Relaxed structures from a DFT study of atomic Al adsorbed on Al/Ni-terminated NiAl(110)

They can include metastable forms and reference structures, such as a clean host or a free molecule. Learned potentials proposed many of the starting structures, and made any amorphous part.

A slab (Al33Ni32), relaxed in rev-vdW-DF2 with the first 32 atoms held:
65
Lattice="9.9787 0 0 -3.3262 9.408 0 0 0 22.5" pbc="T T F"
Ni 0 0 6
Al 2.495 0 6
Ni 4.989 0 6
Al 7.484 0 6
Al -0.832 2.352 6
Ni 1.663 2.352 6
Al 4.158 2.352 6
Ni 6.652 2.352 6
Ni -1.663 4.704 6
Al 0.832 4.704 6
Ni 3.326 4.704 6
Al 5.821 4.704 6
Al -2.495 7.056 6
Ni 0 7.056 6
Al 2.495 7.056 6
Ni 4.989 7.056 6
Al 0.832 1.176 8.037
Ni 3.326 1.176 8.037
Al 5.821 1.176 8.037
Ni 8.316 1.176 8.037
Ni 0 3.528 8.037
Al 2.495 3.528 8.037
Ni 4.989 3.528 8.037
Al 7.484 3.528 8.037
Al -0.832 5.88 8.037
Ni 1.663 5.88 8.037
Al 4.158 5.88 8.037
Ni 6.653 5.88 8.037
Ni -1.663 8.232 8.037
Al 0.832 8.232 8.037
Ni 3.326 8.232 8.037
Al 5.821 8.232 8.037
Ni 6.654 2.34 10.038
Ni 1.662 2.364 10.038
Al 4.158 2.352 10.05
Ni -1.651 4.707 10.038
Ni 3.323 4.708 10.035
Al -2.495 7.056 10.05
Ni 0.005 7.054 10.035
Ni 4.984 7.058 10.035
Ni 1.666 9.404 10.035
Ni 6.64 9.405 10.038
Al 2.485 0.007 10.05
Al -0.832 2.352 10.07
Al 0.835 4.709 10.066
Al 5.83 4.697 10.05
Al 2.495 7.056 10.093
Al 4.154 9.403 10.066
Ni 3.315 1.202 11.972
Ni 8.309 1.167 11.989
Ni 0.006 3.537 11.989
Ni 5.001 3.502 11.971
Ni 6.681 5.878 11.971
Ni -1.691 8.234 11.971
Al 4.224 5.833 12.111
Ni 1.66 5.875 12.081
Ni 3.329 8.236 12.081
Al 0.765 8.279 12.111
Al 0.823 1.182 12.166
Al 5.812 1.171 12.18
Al 2.504 3.533 12.18
Al 7.492 3.522 12.166
Al -0.83 5.89 12.18
Al 5.819 8.222 12.18
Al 2.493 7.056 13.975

A slab (Al33Ni32), relaxed in rev-vdW-DF2 with the first 32 atoms held:
65
Lattice="9.9787 0 0 -3.3262 9.408 0 0 0 22.5" pbc="T T F"
Ni 0 0 6
Al 2.495 0 6
Ni 4.989 0 6
Al 7.484 0 6
Al -0.832 2.352 6
Ni 1.663 2.352 6
Al 4.158 2.352 6
Ni 6.652 2.352 6
Ni -1.663 4.704 6
Al 0.832 4.704 6
Ni 3.326 4.704 6
Al 5.821 4.704 6
Al -2.495 7.056 6
Ni 0 7.056 6
Al 2.495 7.056 6
Ni 4.989 7.056 6
Al 0.832 1.176 8.037
Ni 3.326 1.176 8.037
Al 5.821 1.176 8.037
Ni 8.316 1.176 8.037
Ni 0 3.528 8.037
Al 2.495 3.528 8.037
Ni 4.989 3.528 8.037
Al 7.484 3.528 8.037
Al -0.832 5.88 8.037
Ni 1.663 5.88 8.037
Al 4.158 5.88 8.037
Ni 6.653 5.88 8.037
Ni -1.663 8.232 8.037
Al 0.832 8.232 8.037
Ni 3.326 8.232 8.037
Al 5.821 8.232 8.037
Ni 0.013 0.004 10.038
Ni 4.985 0.004 10.035
Ni 1.669 2.349 10.035
Al -0.831 2.352 10.05
Ni 6.649 2.354 10.033
Al 0.823 4.71 10.05
Ni 3.329 4.701 10.033
Ni 8.303 4.7 10.039
Ni 4.99 7.043 10.039
Ni 0 7.069 10.038
Al 2.495 7.057 10.05
Al 4.167 9.402 10.049
Al 2.498 0.005 10.067
Al 4.159 2.353 10.092
Al 5.818 4.699 10.066
Al -2.494 7.056 10.07
Ni 8.344 1.173 11.972
Ni -0.025 3.531 11.972
Ni 1.652 5.905 11.972
Ni 6.645 5.868 11.99
Ni -1.657 8.239 11.992
Ni 3.338 8.209 11.972
Al 5.888 1.132 12.111
Ni 3.326 1.175 12.08
Ni 4.994 3.534 12.08
Al 2.432 3.576 12.111
Al 0.834 1.186 12.182
Al 7.485 3.518 12.18
Al -0.839 5.886 12.163
Al 4.148 5.877 12.18
Al 0.841 8.237 12.182
Al 5.83 8.226 12.163
Al 4.158 2.352 13.979

A slab (Al33Ni32), relaxed in rev-vdW-DF2 with the first 32 atoms held:
65
Lattice="9.9787 0 0 -3.3262 9.408 0 0 0 22.5" pbc="T T F"
Ni 0 0 6
Al 2.495 0 6
Ni 4.989 0 6
Al 7.484 0 6
Al -0.832 2.352 6
Ni 1.663 2.352 6
Al 4.158 2.352 6
Ni 6.652 2.352 6
Ni -1.663 4.704 6
Al 0.832 4.704 6
Ni 3.326 4.704 6
Al 5.821 4.704 6
Al -2.495 7.056 6
Ni 0 7.056 6
Al 2.495 7.056 6
Ni 4.989 7.056 6
Al 0.832 1.176 8.037
Ni 3.326 1.176 8.037
Al 5.821 1.176 8.037
Ni 8.316 1.176 8.037
Ni 0 3.528 8.037
Al 2.495 3.528 8.037
Ni 4.989 3.528 8.037
Al 7.484 3.528 8.037
Al -0.832 5.88 8.037
Ni 1.663 5.88 8.037
Al 4.158 5.88 8.037
Ni 6.653 5.88 8.037
Ni -1.663 8.232 8.037
Al 0.832 8.232 8.037
Ni 3.326 8.232 8.037
Al 5.821 8.232 8.037
Ni 4.987 0.013 10.038
Al 7.482 0.002 10.049
Al -0.824 2.347 10.049
Ni 1.675 2.355 10.038
Ni 6.647 2.358 10.036
Al 0.833 4.704 10.049
Ni 3.333 4.702 10.036
Ni 8.313 4.707 10.033
Ni -0.011 7.052 10.038
Al 2.486 7.063 10.049
Ni 4.993 7.055 10.033
Ni 6.651 9.397 10.038
Al 2.494 0 10.07
Al 4.161 2.357 10.069
Al 5.822 4.707 10.093
Al 7.482 7.054 10.064
Ni 3.329 1.182 11.992
Ni 8.323 1.156 11.972
Ni 0.029 3.526 11.971
Ni 1.64 5.882 11.972
Ni -1.672 8.222 11.99
Ni 3.312 8.261 11.971
Ni 4.989 3.53 12.08
Al 7.551 3.488 12.111
Al 4.096 5.932 12.111
Ni 6.66 5.893 12.079
Al 0.837 1.17 12.165
Al 5.826 1.185 12.182
Al 2.498 3.538 12.182
Al -0.829 5.87 12.179
Al 0.822 8.237 12.165
Al 5.809 8.233 12.179
Al 5.826 4.713 13.973
